Relaxed structures from a DFT study of a 3-layer stack of WSe2 in AbA BaB AbA stacking; sites lettered from the bottom, anions in capitals

They can include metastable forms, forms that only their symmetry keeps from distorting, and reference structures, such as a clean host or a free molecule. Many lattices were held, and may come from another functional.

A free-standing sheet (6 Se and 3 W atoms), relaxed in r2SCAN+rVV10:
9
Lattice="2.8606 -1.6516 0 2.8606 1.6516 0 0 0 31" pbc="T T F"
Se 0 0 7.232
W 1.907 0 8.898
Se 0 0 10.567
Se 1.907 0 13.832
W 0 0 15.5
Se 1.907 0 17.168
Se 0 0 20.433
W 1.907 0 22.102
Se 0 0 23.768

A free-standing sheet (6 Se and 3 W atoms), relaxed in rev-vdW-DF2:
9
Lattice="2.857 -1.6495 0 2.857 1.6495 0 0 0 31" pbc="T T F"
Se 0 0 7.261
W 1.905 0 8.947
Se 0 0 10.636
Se 1.905 0 13.811
W 0 0 15.5
Se 1.905 0 17.189
Se 0 0 20.364
W 1.905 0 22.053
Se 0 0 23.739

A free-standing sheet (6 Se and 3 W atoms), relaxed in optB86b-vdW:
9
Lattice="2.855 -1.6483 0 2.855 1.6483 0 0 0 31" pbc="T T F"
Se 0 0 7.247
W 1.903 0 8.933
Se 0 0 10.623
Se 1.903 0 13.811
W 0 0 15.5
Se 1.903 0 17.189
Se 0 0 20.377
W 1.903 0 22.067
Se 0 0 23.753

A free-standing sheet (6 Se and 3 W atoms), relaxed in LDA:
9
Lattice="2.8167 -1.6262 0 2.8167 1.6262 0 0 0 31" pbc="T T F"
Se 0 0 7.413
W 1.878 0 9.083
Se 0 0 10.757
Se 1.878 0 13.826
W 0 0 15.5
Se 1.878 0 17.174
Se 0 0 20.243
W 1.878 0 21.917
Se 0 0 23.587
